Relaxed structures from a DFT study of an ordered monolayer of the thiol C4H10S (R-SH → RS* + H*, R = butyl, H* on a surface anion) on bare monoclinic ZrO2(-111)

They can include metastable forms, forms that only their symmetry keeps from distorting, and reference structures, such as a clean host or a free molecule. Many lattices were held, and may come from another functional. Learned potentials proposed many of the starting structures, and made any amorphous part.

A slab (8 C, 20 H, 24 O, 2 S and 12 Zr atoms), relaxed in rev-vdW-DF2 with the first 12 atoms held:
66
Lattice="6.3199 3.705 0 -5.6504 3.705 0 0 0 36" pbc="T T F"
O -3.968 3.232 1
O 5.032 4.147 1.446
O -1.214 4.237 1.537
Zr -2.443 2.347 1.899
O 2.582 4.364 1.926
O 1.8 2.027 2.142
Zr 3.832 2.599 2.155
Zr 0.589 0.353 2.428
Zr 0.657 3.833 2.431
O 0.226 5.848 2.948
O -0.562 2.257 3.149
O -3.377 3.098 3.498
O 3.759 2.946 4.146
O 1.041 3.9 4.524
O 0.249 0.313 4.745
Zr -0.104 5.772 5.063
Zr -0.271 2.298 5.332
O -1.389 4.167 5.281
Zr -3.368 3.557 5.516
O -2.232 1.723 5.573
Zr 2.792 3.861 5.78
O 1.807 1.863 6.111
O 1.647 5.689 6.3
O 4.57 2.993 6.648
O -0.255 2.673 7.401
O -3.035 3.604 7.721
O 2.452 3.74 7.895
Zr 1.5 1.746 8.272
Zr 4.543 3.286 8.629
Zr 2.064 5.719 8.579
O -5.394 3.854 8.697
O 0.053 5.149 8.732
Zr -1.261 3.572 8.976
O -2.224 1.575 9.2
O -2.357 5.453 9.358
O 0.52 2.685 9.956
H 1.037 3.372 10.448
H -0.085 0.205 11.238
S 1.937 5.614 11.167
H -0.446 6.158 11.197
C 0.466 6.597 11.651
H 3.138 2.114 11.801
S -1.665 3.56 11.811
H -3.776 4.591 11.833
H -0.513 4.23 12.094
C -2.824 4.889 12.299
H -1.169 1.252 13.162
H 3.929 3.715 13.224
C 0.318 6.667 13.17
H 1.858 3.371 13.521
C 4.923 3.981 13.62
H 0.086 5.663 13.576
H 1.297 6.933 13.603
H 0.64 2.11 13.666
C -2.987 5.082 13.802
C 1.603 2.451 14.081
H -3.277 4.127 14.278
H -2.024 5.369 14.255
C 4.871 4.131 15.139
H 4.134 4.89 15.445
H -0.469 0.731 15.535
C 1.439 2.785 15.564
H 4.604 3.181 15.632
H 0.596 3.476 15.723
H 2.343 3.262 15.97
H 1.246 1.881 16.163

A slab (8 C, 20 H, 24 O, 2 S and 12 Zr atoms), relaxed in rev-vdW-DF2 with the first 12 atoms held:
66
Lattice="6.3199 3.705 0 -5.6504 3.705 0 0 0 36" pbc="T T F"
O -3.968 3.232 1
O 5.032 4.147 1.446
O -1.214 4.237 1.537
Zr -2.443 2.347 1.899
O 2.582 4.364 1.926
O 1.8 2.027 2.142
Zr 3.832 2.599 2.155
Zr 0.589 0.353 2.428
Zr 0.657 3.833 2.431
O 0.226 5.848 2.948
O -0.562 2.257 3.149
O -3.377 3.098 3.498
O 3.766 2.96 4.148
O 1.052 3.921 4.531
O 0.243 0.308 4.753
Zr -0.107 5.776 5.069
O -1.404 4.168 5.215
Zr -0.28 2.314 5.33
Zr -3.368 3.572 5.507
O -2.23 1.72 5.6
Zr 2.802 3.85 5.796
O 1.787 1.876 6.093
O 1.649 5.694 6.345
O 4.55 2.914 6.676
O -0.239 2.798 7.373
O -3.029 3.648 7.66
O 2.424 3.746 7.904
Zr 1.487 1.782 8.249
Zr 2.076 5.763 8.519
O 0.248 0.165 8.591
Zr 4.555 3.286 8.68
O -2.211 1.556 9.046
Zr -1.31 3.6 8.978
O 0.156 5.154 8.995
O -2.361 5.461 9.298
O 0.363 2.592 9.971
H 0.064 1.841 10.519
S -3.126 3.014 10.957
H 2.437 1.651 11.564
S -0.619 6.468 11.553
H 0.741 6.45 11.601
H 0.934 0.829 12.023
C -3.619 4.434 12.01
H -1.185 1.292 12.527
C 4.694 4.031 12.824
H 3.602 4.178 12.76
C -3.12 4.234 13.439
H -2.015 4.17 13.428
H -3.48 3.258 13.816
H 2.486 2.607 14.054
C 5.116 3.621 14.229
H 0.566 7.238 14.276
C 2.084 1.637 14.396
H 0.985 1.743 14.351
H -0.929 6.321 14.456
H -1.323 1.93 15.017
H 3.521 4.69 15.218
C 4.624 4.626 15.276
C -3.134 5.065 15.836
H -2.037 4.98 15.913
H -3.558 4.113 16.196
H 2.19 2.156 16.525
C 5.047 4.268 16.7
H -0.176 0.529 16.79
H 4.657 3.282 16.994
H -1.645 1.302 17.426

A slab (8 C, 20 H, 24 O, 2 S and 12 Zr atoms), relaxed in rev-vdW-DF2 with the first 12 atoms held:
66
Lattice="6.3199 3.705 0 -5.6504 3.705 0 0 0 36" pbc="T T F"
O -3.968 3.232 1
O 5.032 4.147 1.446
O -1.214 4.237 1.537
Zr -2.443 2.347 1.899
O 2.582 4.364 1.926
O 1.8 2.027 2.142
Zr 3.832 2.599 2.155
Zr 0.589 0.353 2.428
Zr 0.657 3.833 2.431
O 0.226 5.848 2.948
O -0.562 2.257 3.149
O -3.377 3.098 3.498
O 3.774 3 4.146
O 1.06 3.918 4.526
O 0.246 0.33 4.747
O -1.412 4.173 5.14
Zr -0.113 5.785 5.081
Zr -0.271 2.329 5.318
Zr -3.37 3.615 5.491
O -2.201 1.741 5.691
Zr 2.82 3.837 5.798
O 1.768 1.912 6.129
O 1.661 5.698 6.31
O 4.513 2.852 6.684
O -0.153 3.036 7.366
O -2.991 3.707 7.595
O 2.466 3.817 7.965
O 0.176 0.224 8.246
Zr 1.538 1.802 8.353
Zr 2.132 5.854 8.429
Zr 4.548 3.478 8.733
Zr -1.286 3.613 8.884
O -2.241 1.753 9.08
O -2.208 5.501 9.189
O 0.283 5.216 9.298
O 0.286 2.595 9.958
H 0.13 5.541 10.244
H 0.063 1.88 10.604
S -3.984 3.633 10.581
H 2.735 4.454 11.308
S 4.989 3.514 11.379
H 2.687 2.688 11.489
H -1.821 4.32 11.474
H -2.075 2.532 11.634
C -2.558 3.522 11.722
C 3.207 3.598 11.832
C -3.064 3.757 13.15
H -3.595 4.725 13.187
H 1.155 4.819 13.223
C 3.05 3.78 13.339
H -3.821 2.989 13.387
H 1.004 3.077 13.465
H 3.644 4.653 13.663
C 1.595 3.962 13.769
H 3.494 2.91 13.857
H -1.203 4.519 13.925
H -1.406 2.778 14.142
C -1.944 3.743 14.188
C 1.47 4.184 15.276
C -2.474 3.98 15.601
H 0.43 4.362 15.583
H 2.064 5.056 15.592
H -2.975 4.959 15.675
H 1.843 3.314 15.84
H -3.212 3.212 15.882
H -1.669 3.958 16.351

A slab (4 C, 10 H, 24 O, 1 S and 12 Zr atoms), relaxed in rev-vdW-DF2 with the first 12 atoms held:
51
Lattice="6.3199 3.705 0 -5.6504 3.705 0 0 0 36" pbc="T T F"
O -3.968 3.232 1
O 5.032 4.147 1.446
O -1.214 4.237 1.537
Zr -2.443 2.347 1.899
O 2.582 4.364 1.926
O 1.8 2.027 2.142
Zr 3.832 2.599 2.155
Zr 0.589 0.353 2.428
Zr 0.657 3.833 2.431
O 0.226 5.848 2.948
O -0.562 2.257 3.149
O -3.377 3.098 3.498
O 3.766 2.961 4.148
O 1.051 3.917 4.528
O 0.242 0.312 4.753
Zr -0.1 5.774 5.058
O -1.398 4.168 5.222
Zr -0.28 2.313 5.341
Zr -3.367 3.574 5.509
O -2.229 1.719 5.604
Zr 2.794 3.855 5.79
O 1.787 1.878 6.099
O 1.652 5.697 6.326
O 4.544 2.909 6.665
O -0.238 2.79 7.392
O -3.012 3.666 7.667
O 2.432 3.743 7.904
Zr 1.496 1.782 8.261
Zr 2.085 5.767 8.529
O 0.252 0.171 8.562
Zr 4.57 3.274 8.633
O -2.166 1.551 8.985
Zr -1.322 3.583 9.001
O 0.147 5.169 8.991
O -2.353 5.476 9.366
O 0.404 2.639 9.981
H 0.916 3.27 10.524
S -3.249 2.824 10.912
H -0.013 6.331 11.081
H 5.278 4.378 11.269
H 1.379 1.26 11.424
C 5.429 3.427 11.816
H 3.302 2.939 11.934
C -4.047 4.063 12.007
C 4.166 3.082 12.602
C -5.31 3.576 12.716
H -3.279 4.32 12.752
H -1.351 5.854 13.175
H 1.211 6.322 13.23
H 3.913 3.886 13.312
H 0.102 0.606 13.509

A slab (4 C, 10 H, 24 O, 1 S and 12 Zr atoms), relaxed in rev-vdW-DF2 with the first 12 atoms held:
51
Lattice="6.3199 3.705 0 -5.6504 3.705 0 0 0 36" pbc="T T F"
O -3.968 3.232 1
O 5.032 4.147 1.446
O -1.214 4.237 1.537
Zr -2.443 2.347 1.899
O 2.582 4.364 1.926
O 1.8 2.027 2.142
Zr 3.832 2.599 2.155
Zr 0.589 0.353 2.428
Zr 0.657 3.833 2.431
O 0.226 5.848 2.948
O -0.562 2.257 3.149
O -3.377 3.098 3.498
O 3.766 2.959 4.147
O 1.051 3.918 4.528
O 0.242 0.31 4.753
Zr -0.099 5.772 5.056
O -1.399 4.168 5.225
Zr -0.28 2.312 5.34
Zr -3.368 3.573 5.512
O -2.229 1.72 5.606
Zr 2.791 3.856 5.79
O 1.788 1.874 6.1
O 1.65 5.697 6.334
O 4.548 2.916 6.657
O -0.23 2.793 7.384
O -3.026 3.663 7.678
O 2.43 3.736 7.899
Zr 1.494 1.787 8.272
Zr 2.087 5.755 8.545
O 0.259 0.161 8.62
Zr 4.567 3.264 8.622
O -2.169 1.538 8.987
Zr -1.315 3.594 8.991
O 0.143 5.157 8.955
O -2.349 5.479 9.367
O 0.37 2.625 9.98
H 0.087 1.912 10.586
S -3.17 2.824 10.927
H 0.133 6.395 11.108
H -1.014 0.687 11.426
H 1.618 1.309 11.565
C 5.557 3.423 11.905
H 3.449 2.874 12.042
C -3.896 4.052 12.082
C 4.332 2.964 12.693
C -5.17 3.58 12.785
H -3.114 4.223 12.838
H -1.136 5.685 13.157
H 1.353 6.32 13.284
H 4.088 3.68 13.494
H 0.251 0.6 13.59

A slab (4 C, 10 H, 24 O, 1 S and 12 Zr atoms), relaxed in rev-vdW-DF2 with the first 12 atoms held:
51
Lattice="6.3199 3.705 0 -5.6504 3.705 0 0 0 36" pbc="T T F"
O -3.968 3.232 1
O 5.032 4.147 1.446
O -1.214 4.237 1.537
Zr -2.443 2.347 1.899
O 2.582 4.364 1.926
O 1.8 2.027 2.142
Zr 3.832 2.599 2.155
Zr 0.589 0.353 2.428
Zr 0.657 3.833 2.431
O 0.226 5.848 2.948
O -0.562 2.257 3.149
O -3.377 3.098 3.498
O 3.769 2.968 4.142
O 1.052 3.923 4.526
O 0.241 0.312 4.756
Zr -0.097 5.775 5.052
O -1.4 4.166 5.201
Zr -0.281 2.318 5.344
Zr -3.365 3.582 5.515
O -2.22 1.722 5.625
Zr 2.79 3.858 5.783
O 1.783 1.885 6.095
O 1.656 5.701 6.337
O 4.521 2.883 6.643
O -0.212 2.856 7.397
O -2.991 3.676 7.668
O 2.44 3.755 7.893
Zr 1.509 1.794 8.269
O 0.237 0.183 8.428
Zr 2.091 5.782 8.525
Zr 4.57 3.287 8.594
O -2.168 1.554 9.001
Zr -1.298 3.586 9.006
O 0.168 5.211 9.039
O -2.332 5.482 9.346
O 0.405 2.6 9.985
H 0.354 1.961 10.723
H 2.176 4.649 10.78
S -3.377 3.302 10.89
H 4.659 4.514 11.26
C 2.671 5.302 11.537
H 2.908 2.667 11.817
H -0.306 5.867 11.839
C 3.902 4.574 12.065
H 1.916 5.405 12.332
C 3.555 3.164 12.561
C -0.856 6.004 12.785
H -1.952 1.464 12.872
H -1.129 5.004 13.156
H 2.964 3.238 13.491
H -0.165 6.466 13.511
